Relaxed structures from a DFT study of Re on C's site in C (Fd-3m)

They can include metastable forms and reference structures, such as a clean host or a free molecule. Learned potentials proposed many of the starting structures, and made any amorphous part.

A periodic cell (C255Re, charge +1, net moment 2 μB), relaxed in DD-r2SCAN (17.3% exact exchange):
256
Lattice="-7.0916 7.0916 7.0916 7.0916 -7.0916 7.0916 7.0916 7.0916 -7.0916" pbc="T T T"
C 6.201 6.202 -6.199
C 7.085 5.322 -5.317
C 5.317 7.091 -5.314
C 6.202 4.432 -4.431
C 4.432 6.205 -4.429
C 3.549 3.546 -3.544
C 7.086 3.546 -3.546
C 5.318 5.319 -3.545
C 3.549 7.096 -3.544
C 2.667 2.662 -2.656
C 9.731 2.659 -2.659
C 4.434 4.432 -2.66
C 7.971 4.435 -2.662
C 2.669 6.216 -2.659
C 6.203 6.205 -2.661
C 4.433 7.98 -2.661
C 3.549 1.774 -1.772
C 7.086 1.772 -1.772
C 5.319 3.541 -1.777
C 8.856 3.547 -1.771
C 1.791 3.555 -1.763
C 3.55 5.322 -1.774
C 7.089 5.316 -1.778
C 1.775 7.097 -1.774
C 5.318 7.091 -1.777
C 3.544 8.865 -1.777
C 10.584 1.759 -1.72
C 2.664 0.889 -0.883
C 6.202 0.887 -0.886
C 4.434 2.659 -0.886
C 7.971 2.656 -0.883
C 2.669 4.437 -0.881
C 6.204 4.421 -0.897
C 0.891 6.215 -0.881
C 4.434 6.202 -0.892
C 2.656 7.981 -0.892
C 9.71 0.88 -0.847
C 0.925 2.666 -0.847
C 0 -0.001 0.007
C 3.546 0.005 -0.003
C 7.085 0.001 0.003
C 10.627 -0.009 0.019
C 1.791 1.776 0.02
C 5.318 1.773 0
C 8.844 1.77 0.02
C 3.55 3.545 0.003
C 7.089 3.54 -0.003
C 0.008 3.555 0.019
C 1.775 5.322 0.004
C 5.32 5.299 -0.019
C -0.002 7.097 0.003
C 3.543 7.09 -0.007
C 1.752 8.867 -0.019
C 6.21 6.166 0.847
C 2.619 9.757 0.847
C 2.653 -0.876 0.882
C 6.201 -0.881 0.884
C 9.745 -0.892 0.897
C 0.888 0.889 0.893
C 4.432 0.889 0.887
C 7.966 0.886 0.898
C 11.52 0.883 0.896
C -0.885 2.662 0.896
C 2.669 2.659 0.898
C 6.203 2.657 0.887
C 9.747 2.656 0.893
C 0.891 4.437 0.897
C 4.434 4.426 0.884
C 7.982 4.422 0.882
C -0.887 6.216 0.898
C 2.66 6.207 0.888
C 0.879 7.981 0.884
C 4.431 7.978 0.868
C 0.875 11.529 0.882
C 5.331 7.039 1.721
C 3.492 8.878 1.721
C 3.536 -1.754 1.764
C 7.092 -1.766 1.772
C 10.637 -1.776 1.779
C 1.769 0.005 1.774
C 5.317 0.004 1.773
C 8.86 0.001 1.779
C 0 1.774 1.777
C 3.549 1.774 1.778
C 7.086 1.772 1.778
C 10.636 1.772 1.777
C -1.773 3.546 1.777
C 1.775 3.545 1.779
C 5.318 3.542 1.773
C 8.866 3.541 1.774
C -0.002 5.322 1.779
C 3.543 5.312 1.772
C 7.1 5.3 1.764
C -1.773 7.096 1.778
C 1.765 7.09 1.772
C -0.005 8.865 1.773
C -1.775 10.633 1.778
C 1.753 10.646 1.764
C 9.756 -2.657 2.663
C 2.619 -2.62 2.653
C 6.204 -2.64 2.66
C 0.875 -0.876 2.66
C 4.428 -0.878 2.657
C 7.98 -0.881 2.663
C -0.889 0.888 2.662
C 2.658 0.889 2.66
C 6.202 0.888 2.662
C 9.75 0.887 2.662
C -2.659 2.657 2.662
C 0.885 2.659 2.662
C 4.433 2.657 2.662
C 7.977 2.657 2.66
C -0.888 4.432 2.662
C 2.656 4.426 2.663
C 6.207 4.423 2.657
C -2.658 6.205 2.66
C 0.879 6.202 2.663
C 4.431 6.186 2.66
C -0.889 7.98 2.662
C 2.639 7.978 2.66
C -2.659 9.749 2.662
C 0.877 9.754 2.657
C 3.492 -3.493 3.532
C 1.752 -1.754 3.543
C 5.318 -1.761 3.546
C 8.883 -1.754 3.549
C -0.006 0.005 3.545
C 3.544 0.004 3.545
C 7.091 0.004 3.547
C -1.774 1.773 3.546
C 1.772 1.773 3.546
C 5.318 1.773 3.546
C 8.863 1.773 3.546
C -3.542 3.541 3.545
C -0.006 3.541 3.547
C 3.544 3.542 3.547
C 7.091 3.542 3.545
C -1.774 5.319 3.546
C 1.752 5.299 3.549
C 5.318 5.306 3.546
C -3.543 7.091 3.545
C -0.005 7.091 3.547
C -1.774 8.864 3.546
C 1.76 8.864 3.546
C 7.143 -3.493 3.56
C 3.492 7.039 3.56
C 4.431 -2.64 4.432
C 8.016 -2.62 4.439
C 2.656 -0.881 4.43
C 6.207 -0.878 4.436
C 0.885 0.887 4.43
C 4.433 0.888 4.431
C 7.977 0.889 4.432
C -0.889 2.657 4.431
C 2.658 2.657 4.432
C 6.202 2.657 4.431
C 9.75 2.659 4.43
C -2.66 4.432 4.43
C 0.875 4.421 4.433
C 4.428 4.423 4.436
C 7.98 4.426 4.43
C -4.427 6.202 4.43
C -0.89 6.205 4.432
C 2.619 6.166 4.439
C 6.204 6.186 4.432
C -2.659 7.98 4.431
C 0.877 7.975 4.436
C -0.889 9.749 4.431
C 6.379 -4.257 4.608
C 4.256 7.803 4.608
C 3.543 -1.766 5.32
C 7.1 -1.754 5.328
C 1.775 0.001 5.314
C 5.318 0.004 5.32
C 0 1.772 5.315
C 3.549 1.772 5.314
C 7.086 1.774 5.314
C -1.775 3.546 5.315
C 1.769 3.54 5.318
C 5.317 3.542 5.32
C 8.86 3.545 5.314
C -3.546 5.322 5.314
C -0.006 5.316 5.318
C 3.536 5.3 5.328
C 7.092 5.312 5.32
C -5.313 7.09 5.32
C -1.775 7.096 5.314
C 1.753 7.082 5.328
C 7.143 -5.305 5.372
C 5.331 -3.493 5.372
C 5.304 7.039 5.372
C 6.204 -6.205 6.225
C 4.431 -4.433 6.225
C 2.66 -2.661 6.204
C 6.21 -2.62 6.245
C 0.891 -0.892 6.195
C 4.434 -0.881 6.208
C -0.885 0.883 6.197
C 2.669 0.886 6.195
C 6.203 0.889 6.206
C -2.664 2.662 6.197
C 0.888 2.656 6.2
C 4.432 2.657 6.206
C 7.966 2.659 6.195
C -4.439 4.437 6.195
C -0.891 4.435 6.2
C 2.653 4.422 6.211
C 6.201 4.426 6.208
C -2.661 6.216 6.195
C 0.875 6.2 6.211
C 4.425 6.166 6.245
C 5.318 -5.319 7.104
C 3.543 -3.545 7.099
C 1.775 -1.777 7.088
C 5.32 -1.754 7.112
C 0.008 -0.009 7.073
C 3.55 0.001 7.089
C -1.774 1.773 7.08
C 1.791 1.77 7.073
C 5.318 1.773 7.092
C 0 3.547 7.085
C 3.546 3.541 7.095
C 7.085 3.545 7.089
C -3.556 3.555 7.073
C -5.323 5.322 7.088
C -1.777 5.338 7.073
C 1.768 5.315 7.096
C 5.315 5.299 7.112
C 0.925 0.88 7.939
C -2.667 4.472 7.939
C 4.434 -2.657 7.985
C 2.669 -0.892 7.973
C 4.434 0.887 7.979
C -0.888 2.659 7.959
C 2.664 2.656 7.976
C 6.202 2.659 7.979
C 0.884 4.431 7.98
C 4.431 4.421 7.989
C 0.051 1.759 8.812
C -1.788 3.598 8.812
C 3.55 -1.776 8.866
C 1.791 -0.009 8.856
C 3.549 1.772 8.864
C 1.779 3.547 8.864
C -0.712 0.711 9.576
C -2.836 2.834 9.576
C 0.925 -0.926 9.745
C 2.667 0.883 9.748
C 2.669 -2.67 9.751
C 0.905 2.659 9.752
C 1.791 -1.793 10.635
C 0.051 -0.053 10.624
Re -1.774 1.773 10.638
C 1.784 1.773 10.638
C 0.905 0.887 11.524
C 0.884 -0.885 13.296

A periodic cell (C255Re, net moment 1 μB), relaxed in DD-r2SCAN (17.3% exact exchange):
256
Lattice="-7.0916 7.0916 7.0916 7.0916 -7.0916 7.0916 7.0916 7.0916 -7.0916" pbc="T T T"
C 7.089 7.091 -7.088
C 6.201 6.202 -6.2
C 7.085 5.322 -5.318
C 5.316 7.091 -5.316
C 6.202 4.432 -4.431
C 4.432 6.205 -4.43
C 6.201 7.98 -4.431
C 3.547 3.546 -3.544
C 7.088 3.546 -3.547
C 5.318 5.319 -3.545
C 3.551 7.097 -3.544
C 7.084 7.097 -3.547
C 2.664 2.662 -2.657
C 4.433 4.432 -2.66
C 7.972 4.435 -2.662
C 2.671 6.218 -2.659
C 6.203 6.205 -2.661
C 4.434 7.98 -2.66
C 2.659 9.75 -2.661
C 3.547 1.774 -1.773
C 5.319 3.54 -1.779
C 8.86 3.546 -1.774
C 1.789 3.556 -1.764
C 3.55 5.322 -1.773
C 7.09 5.315 -1.778
C 1.776 7.098 -1.772
C 5.319 7.091 -1.775
C 3.545 8.866 -1.775
C 10.592 1.756 -1.728
C 2.662 0.89 -0.885
C 6.202 0.887 -0.887
C 9.714 0.882 -0.851
C 13.291 0.885 -0.874
C 0.921 2.663 -0.851
C 4.433 2.658 -0.887
C 7.973 2.656 -0.885
C 2.668 4.437 -0.881
C 6.204 4.419 -0.899
C 0.891 6.217 -0.88
C 4.435 6.202 -0.891
C 7.982 6.2 -0.896
C 2.657 7.981 -0.89
C 6.206 7.975 -0.892
C 3.544 0.006 -0.004
C 7.086 0.001 0.003
C 10.628 -0.011 0.017
C 1.789 1.777 0.018
C 5.318 1.773 -0.001
C 8.846 1.769 0.018
C 3.549 3.544 0.003
C 7.091 3.539 -0.004
C 0.007 3.556 0.017
C 1.776 5.323 0.005
C 5.322 5.295 -0.021
C -0.001 7.098 0.005
C 3.546 7.091 -0.003
C 7.099 7.081 -0.017
C 1.754 8.868 -0.017
C 6.208 6.16 0.846
C 2.652 -0.875 0.881
C 6.201 -0.879 0.883
C 9.745 -0.892 0.896
C 0.886 0.89 0.891
C 4.431 0.889 0.886
C 7.968 0.887 0.896
C 11.52 0.883 0.893
C -0.885 2.662 0.893
C 2.668 2.659 0.896
C 6.204 2.656 0.886
C 9.749 2.656 0.891
C 0.89 4.437 0.896
C 4.434 4.425 0.883
C 7.983 4.42 0.881
C -0.888 6.218 0.899
C 2.661 6.206 0.89
C 0.882 7.981 0.886
C 4.436 7.977 0.875
C -0.889 9.75 0.888
C 2.623 9.755 0.851
C 0.876 11.529 0.882
C 5.339 7.031 1.72
C 3.5 8.881 1.729
C 3.535 -1.751 1.763
C 7.091 -1.765 1.773
C 10.637 -1.777 1.779
C 1.767 0.006 1.773
C 5.316 0.005 1.772
C 8.861 0.001 1.778
C -0.002 1.774 1.776
C 3.549 1.774 1.777
C 7.086 1.771 1.777
C 10.637 1.771 1.776
C -1.773 3.546 1.776
C 1.774 3.544 1.778
C 5.319 3.541 1.772
C 8.868 3.539 1.773
C -0.002 5.322 1.779
C 3.544 5.31 1.773
C 7.101 5.296 1.763
C -1.773 7.097 1.779
C 1.768 7.091 1.775
C -0.003 8.866 1.774
C -1.775 10.631 1.779
C 1.755 10.648 1.765
C 6.373 7.8 2.49
C 9.755 -2.656 2.663
C 2.618 -2.615 2.655
C 6.203 -2.639 2.66
C 0.873 -0.874 2.66
C 4.428 -0.876 2.657
C 7.98 -0.879 2.663
C 2.657 0.889 2.66
C 6.202 0.889 2.661
C 9.751 0.887 2.662
C -2.658 2.657 2.661
C 0.884 2.658 2.662
C 4.433 2.657 2.661
C 7.978 2.656 2.66
C -0.888 4.432 2.662
C 2.655 4.425 2.663
C 6.207 4.422 2.657
C 9.762 4.419 2.66
C -2.658 6.205 2.661
C 0.88 6.202 2.663
C 4.432 6.184 2.66
C 8.017 6.16 2.655
C -0.889 7.98 2.662
C 2.647 7.977 2.664
C -2.659 9.748 2.662
C 0.88 9.754 2.657
C 3.492 -3.486 3.525
C 1.75 -1.75 3.542
C 5.318 -1.759 3.546
C 3.543 0.005 3.545
C 7.092 0.005 3.547
C -1.774 1.773 3.546
C 1.771 1.773 3.546
C 5.318 1.773 3.546
C 8.864 1.773 3.546
C -3.541 3.54 3.545
C -0.007 3.54 3.548
C 3.543 3.541 3.547
C 7.092 3.541 3.545
C -1.774 5.319 3.546
C 5.318 5.305 3.546
C 8.885 5.296 3.542
C 7.143 7.032 3.525
C -3.544 7.091 3.545
C -0.004 7.091 3.547
C -1.774 8.864 3.546
C 1.765 8.864 3.546
C 7.143 -3.486 3.568
C 8.885 -1.75 3.55
C 1.75 5.296 3.55
C 3.492 7.032 3.568
C 4.432 -2.639 4.432
C 8.017 -2.615 4.437
C 2.655 -0.879 4.43
C 6.207 -0.876 4.436
C 0.884 0.887 4.431
C 4.433 0.889 4.431
C 7.978 0.889 4.432
C -0.89 2.657 4.432
C 2.657 2.656 4.432
C 6.203 2.657 4.431
C -2.66 4.432 4.431
C 0.873 4.419 4.433
C 4.428 4.422 4.436
C 7.98 4.425 4.43
C -4.428 6.202 4.429
C -0.89 6.205 4.432
C 2.618 6.16 4.437
C 6.203 6.184 4.432
C -2.659 7.98 4.43
C 0.88 7.975 4.435
C -0.889 9.748 4.43
C 2.647 9.752 4.428
C 6.373 -4.254 4.602
C 4.262 7.8 4.602
C 3.544 -1.765 5.319
C 7.101 -1.751 5.329
C 1.774 0.001 5.314
C 5.319 0.005 5.32
C -0.002 1.771 5.317
C 3.549 1.771 5.315
C 7.086 1.774 5.315
C -1.775 3.546 5.316
C 1.767 3.539 5.319
C 5.316 3.541 5.32
C 8.861 3.544 5.314
C -3.546 5.322 5.314
C -0.007 5.315 5.318
C 3.535 5.296 5.329
C 7.091 5.31 5.319
C -5.316 7.091 5.318
C -1.775 7.097 5.313
C 1.755 7.081 5.327
C -0.003 8.863 5.319
C 7.135 -5.302 5.364
C 5.339 -3.486 5.372
C 5.296 7.031 5.372
C 4.436 -4.431 6.217
C 2.661 -2.661 6.203
C 6.208 -2.615 6.246
C 4.434 -0.879 6.209
C 2.668 0.887 6.196
C 6.204 0.889 6.206
C -2.663 2.662 6.2
C 0.886 2.656 6.202
C 4.431 2.656 6.206
C 7.967 2.659 6.196
C -4.438 4.437 6.196
C -0.891 4.435 6.201
C 2.652 4.42 6.212
C 6.201 4.425 6.209
C -2.661 6.218 6.193
C 0.876 6.2 6.21
C 4.427 6.16 6.246
C 7.974 6.206 6.203
C 5.318 -5.319 7.098
C 3.546 -3.546 7.096
C 1.776 -1.777 7.088
C 5.322 -1.75 7.114
C 3.549 0.001 7.09
C -1.774 1.773 7.086
C 1.789 1.769 7.075
C 5.318 1.773 7.093
C -0.003 3.546 7.088
C 3.544 3.539 7.097
C 7.086 3.544 7.09
C -3.555 3.556 7.075
C -5.324 5.323 7.088
C -1.778 5.342 7.071
C 1.768 5.314 7.096
C 5.313 5.295 7.114
C 0.921 0.882 7.943
C -2.665 4.477 7.938
C 4.435 -2.656 7.983
C 2.668 -0.892 7.974
C 4.433 0.887 7.98
C -0.892 2.66 7.967
C 2.662 2.656 7.978
C 0.882 4.431 7.981
C 4.431 4.419 7.991
C 0.043 1.756 8.82
C -1.796 3.606 8.812
C 3.55 -1.776 8.866
C 1.789 -0.011 8.857
C 3.547 1.771 8.865
C 1.775 3.546 8.866
C -2.83 2.837 9.582
C 2.664 0.883 9.749
C 0.897 2.66 9.756
Re -1.774 1.773 10.638
C 1.778 1.773 10.638
C 0.897 0.885 11.52

A periodic cell (C255Re, charge -1), relaxed in DD-r2SCAN (17.3% exact exchange):
256
Lattice="-7.0916 7.0916 7.0916 7.0916 -7.0916 7.0916 7.0916 7.0916 -7.0916" pbc="T T T"
C 6.201 6.203 -6.2
C 7.084 5.323 -5.318
C 5.316 7.091 -5.316
C 6.202 4.432 -4.431
C 4.432 6.206 -4.43
C 3.547 3.546 -3.544
C 7.088 3.546 -3.547
C 5.318 5.319 -3.545
C 3.551 7.098 -3.544
C 2.664 2.662 -2.656
C 4.433 4.432 -2.66
C 7.972 4.435 -2.662
C 2.671 6.217 -2.659
C 6.203 6.206 -2.661
C 4.434 7.98 -2.66
C 3.547 1.774 -1.772
C 7.088 1.771 -1.772
C 5.319 3.54 -1.778
C 8.86 3.544 -1.774
C 1.79 3.556 -1.763
C 3.551 5.323 -1.773
C 7.09 5.315 -1.779
C 1.776 7.098 -1.773
C 5.319 7.091 -1.775
C 3.545 8.866 -1.775
C 10.584 1.748 -1.72
C 2.663 0.89 -0.884
C 6.202 0.887 -0.887
C 4.433 2.658 -0.887
C 7.972 2.656 -0.884
C 2.669 4.437 -0.881
C 6.204 4.42 -0.898
C 0.891 6.215 -0.881
C 4.434 6.203 -0.891
C 2.656 7.981 -0.891
C 9.709 0.884 -0.845
C 0.927 2.662 -0.845
C -0.003 0.002 0.004
C 3.545 0.006 -0.003
C 7.084 0 0.004
C 10.626 -0.01 0.019
C 1.794 1.778 0.022
C 5.318 1.773 0
C 8.842 1.768 0.022
C 3.551 3.545 0.004
C 7.09 3.54 -0.003
C 0.009 3.556 0.019
C 1.777 5.323 0.005
C 5.323 5.297 -0.021
C -0.002 7.098 0.004
C 3.546 7.093 -0.003
C 1.75 8.87 -0.021
C 6.206 6.164 0.846
C 2.617 9.753 0.846
C 2.653 -0.876 0.882
C 6.201 -0.882 0.884
C 9.745 -0.892 0.897
C 0.888 0.89 0.892
C 4.432 0.888 0.887
C 7.965 0.887 0.899
C 11.52 0.884 0.892
C -0.885 2.662 0.892
C 2.671 2.659 0.899
C 6.203 2.657 0.887
C 9.747 2.656 0.892
C 0.891 4.437 0.897
C 4.434 4.427 0.884
C 7.982 4.422 0.882
C -0.888 6.217 0.899
C 2.661 6.208 0.89
C 0.88 7.981 0.884
C 4.434 7.981 0.876
C 0.875 11.529 0.882
C 5.342 7.039 1.721
C 3.492 8.889 1.721
C 3.535 -1.754 1.763
C 7.089 -1.769 1.775
C 10.637 -1.777 1.779
C 1.768 0.006 1.774
C 5.316 0.003 1.773
C 8.86 0 1.779
C -0.001 1.774 1.776
C 3.551 1.774 1.779
C 7.085 1.771 1.779
C 10.636 1.771 1.776
C -1.773 3.546 1.776
C 1.776 3.545 1.779
C 5.319 3.543 1.773
C 8.867 3.54 1.774
C -0.002 5.323 1.779
C 3.546 5.315 1.775
C 7.1 5.3 1.763
C -1.772 7.098 1.779
C 1.768 7.093 1.775
C -0.004 8.866 1.773
C -1.776 10.631 1.779
C 1.753 10.647 1.763
C 9.755 -2.657 2.663
C 2.617 -2.618 2.657
C 6.202 -2.649 2.662
C 0.873 -0.874 2.66
C 4.429 -0.881 2.657
C 7.979 -0.882 2.663
C -0.89 0.889 2.661
C 2.659 0.888 2.661
C 6.202 0.888 2.662
C 9.75 0.887 2.662
C -2.658 2.657 2.661
C 0.885 2.658 2.662
C 4.434 2.658 2.662
C 7.976 2.657 2.661
C -0.888 4.432 2.662
C 2.656 4.427 2.663
C 6.207 4.427 2.657
C -2.658 6.206 2.661
C 0.88 6.203 2.663
C 4.434 6.195 2.662
C -0.889 7.98 2.662
C 2.648 7.981 2.662
C -2.659 9.748 2.662
C 0.88 9.753 2.657
C 3.492 -3.494 3.522
C 1.75 -1.751 3.541
C 5.318 -1.768 3.546
C -0.007 0.006 3.545
C 3.545 0.003 3.545
C 7.091 0.003 3.548
C -1.774 1.773 3.546
C 1.772 1.773 3.546
C 5.318 1.773 3.546
C 8.863 1.773 3.546
C -3.541 3.54 3.545
C -0.007 3.54 3.548
C 3.545 3.543 3.548
C 7.091 3.543 3.545
C -1.774 5.319 3.546
C 5.318 5.314 3.546
C -3.544 7.091 3.545
C -0.004 7.091 3.548
C -1.774 8.864 3.546
C 1.767 8.864 3.546
C 7.143 -3.493 3.571
C 8.885 -1.751 3.551
C 1.75 5.297 3.551
C 3.492 7.039 3.571
C 4.434 -2.649 4.43
C 8.018 -2.618 4.435
C 2.656 -0.882 4.429
C 6.207 -0.881 4.435
C 0.885 0.887 4.431
C 4.434 0.888 4.43
C 7.976 0.888 4.432
C -0.89 2.657 4.431
C 2.659 2.657 4.432
C 6.202 2.658 4.43
C 9.75 2.658 4.431
C -2.66 4.432 4.431
C 0.873 4.42 4.432
C 4.429 4.427 4.435
C 7.979 4.427 4.429
C -4.428 6.203 4.429
C -0.89 6.206 4.432
C 2.617 6.164 4.435
C 6.202 6.195 4.43
C -2.659 7.98 4.43
C 0.88 7.975 4.435
C -0.889 9.748 4.43
C 2.648 9.748 4.43
C 6.373 -4.263 4.602
C 4.262 7.809 4.602
C 3.546 -1.769 5.317
C 7.1 -1.755 5.329
C 1.776 0 5.313
C 5.319 0.003 5.319
C -0.001 1.771 5.317
C 3.551 1.771 5.313
C 7.085 1.774 5.313
C -1.775 3.546 5.317
C 1.768 3.54 5.319
C 5.316 3.543 5.319
C 8.86 3.545 5.313
C -3.547 5.323 5.313
C -0.007 5.315 5.319
C 3.535 5.3 5.329
C 7.089 5.315 5.317
C -5.316 7.093 5.317
C -1.776 7.098 5.313
C 1.753 7.082 5.329
C 7.143 -5.294 5.372
C 5.342 -3.493 5.372
C 5.293 7.039 5.372
C 6.202 -6.203 6.216
C 4.434 -4.435 6.216
C 2.661 -2.663 6.202
C 6.206 -2.618 6.247
C 0.891 -0.892 6.195
C 4.434 -0.882 6.208
C -0.885 0.884 6.2
C 2.671 0.887 6.193
C 6.203 0.888 6.205
C -2.663 2.662 6.2
C 0.888 2.656 6.201
C 4.432 2.657 6.205
C 7.965 2.659 6.193
C -4.439 4.437 6.195
C -0.891 4.435 6.201
C 2.653 4.422 6.211
C 6.201 4.427 6.208
C -2.66 6.217 6.193
C 0.875 6.2 6.211
C 4.429 6.164 6.247
C 5.318 -5.319 7.097
C 3.546 -3.548 7.096
C 1.777 -1.778 7.087
C 5.323 -1.751 7.114
C 0.009 -0.01 7.074
C 3.551 0 7.088
C -1.774 1.773 7.087
C 1.794 1.768 7.07
C 5.318 1.773 7.092
C -0.003 3.544 7.088
C 3.545 3.54 7.096
C 7.084 3.545 7.088
C -3.557 3.556 7.074
C -5.325 5.323 7.087
C -1.779 5.34 7.07
C 1.767 5.314 7.097
C 5.312 5.297 7.114
C 0.927 0.884 7.937
C -2.663 4.473 7.937
C 4.434 -2.657 7.984
C 2.669 -0.892 7.973
C 4.433 0.887 7.979
C -0.89 2.657 7.968
C 2.663 2.656 7.976
C 6.202 2.658 7.979
C 0.882 4.429 7.982
C 4.432 4.42 7.991
C 0.051 1.748 8.813
C -1.799 3.598 8.813
C 3.551 -1.777 8.865
C 1.79 -0.01 8.855
C 3.547 1.771 8.865
C 1.775 3.544 8.867
C -0.718 0.717 9.582
C -2.83 2.828 9.582
C 0.927 -0.928 9.749
C 2.664 0.884 9.749
C 2.671 -2.672 9.752
C 0.896 2.657 9.754
C 1.794 -1.795 10.633
C 0.051 -0.052 10.613
Re -1.774 1.773 10.638
C 1.777 1.773 10.638
C 0.896 0.889 11.522
C 0.882 -0.883 13.294
